Relaxed structures from a DFT study of interstitial Al in Al3Sc (Pm-3m)

They can include metastable forms and reference structures, such as a clean host or a free molecule. Learned potentials proposed many of the starting structures, and made any amorphous part.

A periodic cell (81 Al and 27 Sc atoms), relaxed in r2SCAN:
108
Lattice="12.2599 0 0 0 12.2599 0 0 0 12.2599" pbc="T T T"
Sc 0 0 0
Sc 4.087 0 0
Sc 8.173 0 0
Al 2.043 2.043 0
Al 6.13 2.043 0
Al 10.217 2.043 0
Sc 0 4.087 0
Sc 4.087 4.087 0
Sc 8.173 4.087 0
Al 2.043 6.13 0
Al 6.13 6.13 0
Al 10.217 6.13 0
Sc 0 8.173 0
Sc 4.087 8.173 0
Sc 8.173 8.173 0
Al 2.043 10.217 0
Al 6.13 10.217 0
Al 10.217 10.217 0
Al 2.043 0 2.043
Al 6.13 0 2.043
Al 10.217 0 2.043
Al 0 2.043 2.043
Al 4.087 2.043 2.043
Al 8.173 2.043 2.043
Al 2.043 4.087 2.043
Al 6.13 4.087 2.043
Al 10.217 4.087 2.043
Al 0 6.13 2.043
Al 4.087 6.13 2.043
Al 8.173 6.13 2.043
Al 2.043 8.173 2.043
Al 6.13 8.173 2.043
Al 10.217 8.173 2.043
Al 0 10.217 2.043
Al 4.087 10.217 2.043
Al 8.173 10.217 2.043
Sc 0 0 4.087
Sc 4.087 0 4.087
Sc 8.173 0 4.087
Al 2.043 2.043 4.087
Al 6.13 2.043 4.087
Al 10.217 2.043 4.087
Sc 0 4.087 4.087
Sc 4.087 4.087 4.087
Sc 8.173 4.087 4.087
Al 2.043 6.13 4.087
Al 6.13 6.13 4.087
Al 10.217 6.13 4.087
Sc 0 8.173 4.087
Sc 4.087 8.173 4.087
Sc 8.173 8.173 4.087
Al 2.043 10.217 4.087
Al 6.13 10.217 4.087
Al 10.217 10.217 4.087
Al 2.043 0 6.13
Al 6.13 0 6.13
Al 10.217 0 6.13
Al 0 2.043 6.13
Al 4.087 2.043 6.13
Al 8.173 2.043 6.13
Al 2.043 4.087 6.13
Al 6.13 4.087 6.13
Al 10.217 4.087 6.13
Al 0 6.13 6.13
Al 4.087 6.13 6.13
Al 8.173 6.13 6.13
Al 2.043 8.173 6.13
Al 6.13 8.173 6.13
Al 10.217 8.173 6.13
Al 0 10.217 6.13
Al 4.087 10.217 6.13
Al 8.173 10.217 6.13
Sc 0 0 8.173
Sc 4.087 0 8.173
Sc 8.173 0 8.173
Al 2.043 2.043 8.173
Al 6.13 2.043 8.173
Al 10.217 2.043 8.173
Sc 0 4.087 8.173
Sc 4.087 4.087 8.173
Sc 8.173 4.087 8.173
Al 2.043 6.13 8.173
Al 6.13 6.13 8.173
Al 10.217 6.13 8.173
Sc 0 8.173 8.173
Sc 4.087 8.173 8.173
Sc 8.173 8.173 8.173
Al 2.043 10.217 8.173
Al 6.13 10.217 8.173
Al 10.217 10.217 8.173
Al 2.043 0 10.217
Al 6.13 0 10.217
Al 10.217 0 10.217
Al 0 2.043 10.217
Al 4.087 2.043 10.217
Al 8.173 2.043 10.217
Al 2.043 4.087 10.217
Al 6.13 4.087 10.217
Al 10.217 4.087 10.217
Al 0 6.13 10.217
Al 4.087 6.13 10.217
Al 8.173 6.13 10.217
Al 2.043 8.173 10.217
Al 6.13 8.173 10.217
Al 10.217 8.173 10.217
Al 0 10.217 10.217
Al 4.087 10.217 10.217
Al 8.173 10.217 10.217

A periodic cell (82 Al and 27 Sc atoms), relaxed in r2SCAN:
109
Lattice="12.2599 0 0 0 12.2599 0 0 0 12.2599" pbc="T T T"
Sc 8.203 8.208 0.029
Sc 12.222 8.208 0.029
Sc 8.203 12.226 0.029
Sc 12.222 12.226 0.029
Al 2.092 0.066 2.038
Al 6.074 0.066 2.038
Al 10.213 0.482 2.038
Al 0.062 2.096 2.038
Al 4.083 2.059 2.038
Al 8.104 2.096 2.038
Al 2.055 4.087 2.038
Al 6.111 4.087 2.038
Al 10.213 4.087 2.038
Al 0.062 6.078 2.038
Al 4.083 6.115 2.038
Al 8.104 6.078 2.038
Al 10.213 7.692 2.038
Al 2.092 8.108 2.038
Al 6.074 8.108 2.038
Al 0.478 10.217 2.038
Al 4.083 10.217 2.038
Al 7.688 10.217 2.038
Al 10.213 10.217 2.038
Sc 8.204 8.208 4.047
Sc 12.222 8.208 4.047
Sc 8.204 12.226 4.047
Sc 12.222 12.226 4.047
Sc 4.083 0.02 4.101
Al 2.034 2.038 4.092
Al 6.132 2.038 4.092
Al 10.213 2.096 4.147
Sc 0.015 4.087 4.101
Sc 4.083 4.087 4.081
Sc 8.15 4.087 4.101
Al 2.034 6.136 4.092
Al 6.132 6.136 4.092
Al 10.213 6.078 4.147
Sc 4.083 8.154 4.101
Al 2.092 10.217 4.147
Al 6.074 10.217 4.147
Al 10.213 10.217 4.564
Al 2.034 0.011 6.119
Al 6.132 0.011 6.119
Al 0.006 2.038 6.119
Al 8.159 2.038 6.119
Al 4.083 2.051 6.132
Al 2.047 4.087 6.132
Al 6.119 4.087 6.132
Al 10.213 4.087 6.14
Al 0.006 6.136 6.119
Al 4.083 6.123 6.132
Al 8.159 6.136 6.119
Al 2.034 8.163 6.119
Al 6.132 8.163 6.119
Al 4.083 10.217 6.14
Al 10.213 0.066 6.177
Al 10.213 8.108 6.177
Al 0.062 10.217 6.177
Al 8.104 10.217 6.177
Sc 0.015 0.02 8.168
Sc 4.083 0 8.168
Sc 8.15 0.02 8.168
Al 2.047 2.051 8.168
Al 6.119 2.051 8.168
Al 10.213 2.059 8.168
Sc 4.083 4.087 8.168
Sc 8.17 4.087 8.168
Sc 12.255 4.087 8.168
Al 2.047 6.123 8.168
Al 6.119 6.123 8.168
Al 10.213 6.115 8.168
Sc 0.015 8.154 8.168
Sc 4.083 8.174 8.168
Sc 8.15 8.154 8.168
Al 2.055 10.217 8.168
Al 6.111 10.217 8.168
Al 10.213 10.217 8.168
Al 2.034 0.011 10.217
Al 6.132 0.011 10.217
Al 10.213 0.066 10.159
Al 0.006 2.038 10.217
Al 8.159 2.038 10.217
Al 4.083 2.051 10.204
Al 2.047 4.087 10.204
Al 6.119 4.087 10.204
Al 10.213 4.087 10.196
Al 0.006 6.136 10.217
Al 4.083 6.123 10.204
Al 8.159 6.136 10.217
Al 10.213 8.108 10.159
Al 2.034 8.163 10.217
Al 6.132 8.163 10.217
Al 0.062 10.217 10.159
Al 4.083 10.217 10.196
Al 8.104 10.217 10.159
Al 10.213 10.217 11.773
Sc 4.083 0.02 12.235
Al 2.034 2.038 12.244
Al 6.132 2.038 12.244
Al 10.213 2.096 12.189
Sc 0.015 4.087 12.235
Sc 8.15 4.087 12.235
Al 2.034 6.136 12.244
Al 6.132 6.136 12.244
Al 10.213 6.078 12.189
Sc 4.083 8.154 12.235
Al 2.092 10.217 12.189
Al 6.074 10.217 12.189
Sc 4.083 4.087 12.256

A periodic cell (82 Al and 27 Sc atoms), relaxed in r2SCAN:
109
Lattice="12.2599 0 0 0 12.2599 0 0 0 12.2599" pbc="T T T"
Sc -0.001 0.096 0.095
Sc -0.001 3.992 0.095
Al 6.129 -0.001 2.043
Al 1.204 2.044 2.043
Al 4.08 2.044 2.043
Al 8.18 2.044 2.044
Al 11.061 2.044 2.042
Al 6.129 4.089 2.043
Al 2.147 4.381 2.043
Al 10.11 4.378 2.044
Al 4.148 6.17 2.043
Al 8.11 6.169 2.043
Al 12.259 6.168 2.043
Al 2.05 8.174 2.043
Al 6.129 8.174 2.043
Al 10.208 8.174 2.043
Al 4.148 10.179 2.043
Al 8.109 10.179 2.043
Al 12.258 10.18 2.043
Al 2.147 11.968 2.043
Al 10.11 11.971 2.044
Sc -0.001 0.096 3.991
Sc 0 3.992 3.991
Al 6.129 2.044 4.088
Sc 4.115 4.11 4.109
Sc 8.142 4.11 4.109
Al 2.039 6.146 4.116
Al 6.129 6.141 4.106
Al 10.219 6.145 4.116
Sc 4.09 8.174 4.098
Sc 8.168 8.174 4.098
Sc 12.259 8.174 4.096
Al 2.039 10.202 4.116
Al 6.129 10.207 4.106
Al 10.219 10.203 4.116
Sc 4.115 12.238 4.109
Sc 8.141 12.238 4.11
Al 2.147 2.044 4.379
Al 10.11 2.044 4.376
Al 2.039 4.117 6.145
Al 6.129 4.107 6.14
Al 10.219 4.117 6.144
Al -0.001 6.111 6.11
Al 4.088 6.14 6.139
Al 8.17 6.14 6.139
Al 2.038 8.174 6.137
Al 6.129 8.174 6.143
Al 10.22 8.174 6.137
Al -0.001 10.237 6.11
Al 4.088 10.208 6.139
Al 8.17 10.208 6.139
Al 2.039 12.231 6.145
Al 6.128 12.241 6.14
Al 10.219 12.231 6.144
Al 4.148 2.044 6.168
Al 8.11 2.044 6.168
Al 12.258 2.044 6.167
Al 2.05 2.044 8.173
Al 6.129 2.044 8.173
Al 10.208 2.044 8.173
Sc 4.09 4.099 8.173
Sc 8.168 4.099 8.173
Sc 12.259 4.098 8.173
Al 2.038 6.138 8.173
Al 6.129 6.144 8.173
Al 10.22 6.138 8.173
Sc -0.001 8.174 8.173
Sc 4.065 8.174 8.173
Sc 8.193 8.174 8.173
Al 2.038 10.21 8.173
Al 6.129 10.205 8.173
Al 10.22 10.21 8.173
Sc 4.09 12.249 8.173
Sc 8.168 12.249 8.173
Sc 12.259 12.251 8.173
Al 4.149 2.044 10.178
Al 8.11 2.044 10.178
Al 12.259 2.044 10.179
Al 2.039 4.117 10.201
Al 6.129 4.107 10.206
Al 10.219 4.117 10.202
Al 4.088 6.14 10.207
Al 8.17 6.14 10.207
Al 12.259 6.111 10.236
Al 2.038 8.174 10.209
Al 6.129 8.174 10.204
Al 10.22 8.174 10.209
Al 4.088 10.208 10.207
Al 8.17 10.208 10.207
Al 12.259 10.237 10.236
Al 2.039 12.231 10.201
Al 6.129 12.241 10.206
Al 10.219 12.231 10.202
Al 2.147 2.044 11.966
Al 10.11 2.044 11.969
Sc 4.116 4.11 12.237
Sc 8.142 4.11 12.237
Al 2.039 6.146 12.23
Al 6.129 6.141 12.241
Al 10.219 6.145 12.231
Sc -0.001 8.174 12.25
Sc 4.09 8.174 12.248
Sc 8.168 8.174 12.248
Al 2.039 10.203 12.23
Al 6.129 10.206 12.24
Al 10.219 10.203 12.23
Sc 4.116 12.238 12.237
Sc 8.142 12.238 12.237
Al 6.129 2.044 12.259

A periodic cell (82 Al and 27 Sc atoms), relaxed in r2SCAN:
109
Lattice="12.2599 0 0 0 12.2599 0 0 0 12.2599" pbc="T T T"
Sc 0.033 0.034 0.034
Sc 4.053 0.034 0.033
Sc 0.032 4.054 0.032
Sc 4.053 4.054 0.033
Sc 8.173 8.174 0
Al 4.568 2.044 2.041
Al 8.173 2.044 2.042
Al 11.777 2.045 2.041
Al 6.182 4.153 2.043
Al 10.164 4.154 2.043
Al 2.043 4.567 2.041
Al 8.173 6.146 2.043
Al 4.151 6.183 2.043
Al 12.194 6.183 2.043
Al 2.043 8.175 2.043
Al 6.145 8.174 2.043
Al 10.201 8.174 2.043
Al 4.153 10.165 2.043
Al 8.173 10.202 2.043
Al 12.193 10.165 2.043
Al 2.043 11.776 2.041
Al 6.182 12.195 2.043
Al 10.164 12.195 2.043
Al 2.042 2.041 2.051
Sc 0.035 0.036 4.051
Sc 4.051 0.036 4.051
Sc 0.034 4.052 4.052
Sc 4.051 4.052 4.052
Sc 8.173 4.106 4.105
Al 6.124 6.125 4.096
Al 10.222 6.125 4.096
Sc 4.106 8.174 4.106
Sc 8.173 8.174 4.085
Sc 12.24 8.174 4.105
Al 6.124 10.223 4.096
Al 10.222 10.223 4.096
Sc 8.173 12.241 4.106
Al 6.182 2.044 4.151
Al 10.164 2.044 4.152
Al 2.043 6.182 4.151
Al 2.043 10.165 4.152
Al 2.043 2.044 4.574
Al 8.173 2.044 6.145
Al 6.124 4.098 6.124
Al 10.222 4.098 6.124
Al 4.097 6.125 6.124
Al 8.173 6.138 6.137
Al 12.249 6.125 6.124
Al 2.043 8.174 6.145
Al 6.137 8.174 6.137
Al 10.209 8.174 6.137
Al 4.096 10.223 6.124
Al 8.173 10.21 6.137
Al 12.249 10.223 6.124
Al 6.124 12.25 6.124
Al 10.222 12.25 6.124
Al 4.153 2.044 6.183
Al 12.193 2.044 6.182
Al 2.043 4.155 6.182
Al 2.043 12.193 6.182
Sc 8.173 0.001 8.173
Al 2.043 2.044 8.171
Al 6.145 2.044 8.173
Al 10.201 2.044 8.173
Sc 4.106 4.107 8.173
Sc 8.173 4.086 8.173
Sc 12.24 4.107 8.173
Al 2.043 6.146 8.173
Al 6.137 6.138 8.173
Al 10.209 6.138 8.173
Sc 0 8.174 8.173
Sc 4.086 8.174 8.172
Sc 8.173 8.174 8.172
Al 2.043 10.202 8.173
Al 6.137 10.21 8.173
Al 10.209 10.21 8.173
Sc 4.105 12.241 8.173
Sc 12.241 12.241 8.173
Al 4.151 2.044 10.165
Al 8.173 2.044 10.201
Al 12.195 2.044 10.165
Al 6.124 4.098 10.221
Al 10.221 4.098 10.221
Al 2.043 4.152 10.164
Al 4.097 6.125 10.221
Al 8.173 6.138 10.208
Al 12.249 6.125 10.221
Al 2.043 8.174 10.2
Al 6.137 8.174 10.208
Al 10.209 8.174 10.209
Al 4.097 10.223 10.221
Al 8.173 10.21 10.209
Al 12.249 10.223 10.221
Al 2.043 12.196 10.165
Al 6.124 12.25 10.221
Al 10.222 12.25 10.221
Al 2.043 2.045 11.783
Al 6.182 2.044 12.193
Al 10.164 2.044 12.193
Sc 8.173 4.107 12.24
Al 6.124 6.125 12.249
Al 10.221 6.125 12.249
Al 2.043 6.182 12.193
Sc 4.105 8.174 12.24
Sc 12.24 8.174 12.24
Al 2.043 10.165 12.193
Al 6.124 10.222 12.249
Al 10.221 10.222 12.249
Sc 8.173 12.241 12.24
